Relaxed structures from a DFT study of these cases:
- tricarbonyl(trimethylenemethane)ruthenium adsorbed on a full inhibitor layer of 3-hexyne (bound by hexyne → C6H9* + H*; 2.6 per nm²) on bare C54-TiSi2(001)
- the reaction Ru(tmm)(CO)3 → Ru(tmm)(CO)2* + CO* (Ru(tmm)(CO)3 = tricarbonyl(trimethylenemethane)ruthenium) at a full inhibitor layer of 3-hexyne (bound by hexyne → C6H9* + H*; 2.6 per nm²) on bare C54-TiSi2(001)
- tricarbonyl(trimethylenemethane)ruthenium adsorbed on a full inhibitor layer of 3-hexyne (bound by hexyne → C6H9* + H*; 2.6 per nm²), less one molecule per cell, on bare C54-TiSi2(001)
- the reaction Ru(tmm)(CO)3 → Ru(tmm)(CO)2* + CO* (Ru(tmm)(CO)3 = tricarbonyl(trimethylenemethane)ruthenium) at a full inhibitor layer of 3-hexyne (bound by hexyne → C6H9* + H*; 2.6 per nm²), less one molecule per cell, on bare C54-TiSi2(001)

They can include metastable forms and reference structures, such as a clean host or a free molecule. Learned potentials proposed many of the starting structures, and made any amorphous part.

A slab (C25H36O3RuSi64Ti32), relaxed in r2SCAN+rVV10 with the first 48 atoms held:
161
Lattice="12.5473 0 0 -1.763 12.492 0 0 0 27.5" pbc="T T F"
Si 4.962 0.254 6
Ti 2.242 0.781 6
Si 12.07 1.307 6
Si 9.447 1.816 6
Ti 6.727 2.342 6
Si 4.008 2.869 6
Si 1.384 3.377 6
Ti 11.212 3.904 6
Si 8.493 4.43 6
Si 5.869 4.939 6
Ti 3.15 5.465 6
Si 0.43 5.992 6
Si 10.354 6.5 6
Ti 7.634 7.027 6
Si 4.915 7.553 6
Si 2.292 8.062 6
Ti -0.428 8.588 6
Si 9.4 9.115 6
Si 6.776 9.623 6
Ti 4.057 10.15 6
Si 1.338 10.676 6
Si -1.286 11.184 6
Ti 8.542 11.711 6
Si 5.822 12.238 6
Ti 0 0 8.127
Si 9.828 0.527 8.127
Si 7.204 1.035 8.127
Ti 4.485 1.562 8.127
Si 1.765 2.088 8.127
Si 11.689 2.596 8.127
Ti 8.97 3.123 8.127
Si 6.25 3.65 8.127
Si 3.627 4.158 8.127
Ti 0.907 4.684 8.127
Si 10.735 5.211 8.127
Si 8.112 5.719 8.127
Ti 5.392 6.246 8.127
Si 2.673 6.773 8.127
Si 0.049 7.281 8.127
Ti 9.877 7.808 8.127
Si 7.158 8.334 8.127
Si 4.534 8.842 8.127
Ti 1.815 9.369 8.127
Si -0.905 9.896 8.127
Si 9.019 10.404 8.127
Ti 6.299 10.931 8.127
Si 3.58 11.457 8.127
Si 0.956 11.965 8.127
Si 3.533 0.528 10.219
Si 9.982 4.212 10.238
Si 1.821 5.72 10.249
Ti -0.845 6.265 10.236
Si 10.832 8.855 10.246
Ti 0.03 10.933 10.231
Ti 6.275 0.013 10.277
Si 0.82 1.095 10.281
Si 8.002 2.091 10.299
Si 5.428 2.594 10.328
Ti 2.683 3.13 10.275
Si -0.024 3.626 10.306
Si 4.442 5.199 10.257
Si 8.969 6.78 10.311
Si 6.367 7.218 10.295
Ti 3.606 7.798 10.258
Si 0.944 8.333 10.292
Ti 8.08 9.323 10.267
Si 5.377 9.884 10.289
Si 2.754 10.372 10.298
Si 9.834 11.491 10.256
Si 7.212 11.916 10.252
Ti 10.697 1.64 10.399
Ti 7.23 4.645 10.37
Si -0.345 12.37 12.206
Si 3.088 1.668 12.298
Si -0.29 4.905 12.301
Si 3.969 6.372 12.31
Si 0.357 9.555 12.324
Si 11.009 0.226 12.392
Ti 8.397 0.619 12.4
Si 5.453 1.184 12.421
Si 8.443 3.299 12.377
Si 2.2 4.488 12.422
Si 6.336 5.857 12.417
Ti 1.423 7.034 12.437
Si 11.338 7.67 12.355
Si 8.96 8.208 12.416
Ti 5.914 8.52 12.405
Si 7.714 10.604 12.388
Si 4.73 11.149 12.386
Ti 2.142 11.635 12.375
Ti 4.705 3.8 12.481
Ti 9.604 5.601 12.467
Si 3.391 9.03 12.498
Ti 10.411 10.328 12.461
Ti 0.434 2.25 12.633
Si 10.767 3.351 13.242
C 10.738 12.219 13.358
H 6.882 9.821 13.503
H 5.632 11.828 13.488
C 7.614 2.209 13.673
H 3.139 4.02 13.665
C 6.157 2.283 13.763
C 6.975 6.928 13.821
C 8.412 7.063 13.751
C 2.21 8.703 13.936
C 1.438 9.931 13.852
O 10.702 11.151 14.23
H 9.04 0.638 14.261
H 10.035 5.827 14.507
H 1.348 1.154 14.63
C 1.414 11.098 14.604
H 0.482 11.662 14.592
C 8.407 1.498 14.726
C 5.435 2.967 14.716
H 4.383 2.706 14.833
H 5.105 7.158 14.785
C 6.143 7.48 14.772
C 9.279 6.594 14.886
H 10.751 8.198 15.04
H 9.249 2.092 15.085
H 2.846 7.082 15.186
C 1.22 1.981 15.325
C 0.07 4.836 15.322
O 0.65 5.836 15.313
C 2.622 8.151 15.295
H 2.108 2.586 15.474
Ru 11.849 3.155 15.522
H 7.057 4.107 15.534
H 4.424 0.041 15.587
H 11.677 0.225 15.563
H 6.796 0.297 15.56
H 8.656 6.002 15.562
H 3.564 8.609 15.626
C 10.115 7.591 15.688
H 7.505 8.867 15.677
H 3.281 10.884 15.671
C 2.37 11.484 15.699
C 6.019 3.861 15.763
H 5.454 4.793 15.839
C 7.664 0.866 15.893
C 6.607 8.301 15.931
H 0.568 8.126 16.01
H 9.47 8.269 16.246
H 5.833 9.005 16.247
C 11.736 1.01 16.303
H 8.33 0.191 16.434
C 10.272 3.715 16.367
H 10.756 7.065 16.4
C 1.567 8.341 16.386
C 0.418 1.704 16.501
H 7.327 1.635 16.588
H 1.921 11.391 16.694
H 5.992 3.393 16.754
H 6.842 7.673 16.799
H 1.563 9.359 16.767
O 9.337 4.017 16.971
H 11.076 0.918 17.159
H 1.763 7.669 17.224
C 0.394 2.766 17.447
H 1.27 3.391 17.567
H -0.272 2.701 18.298
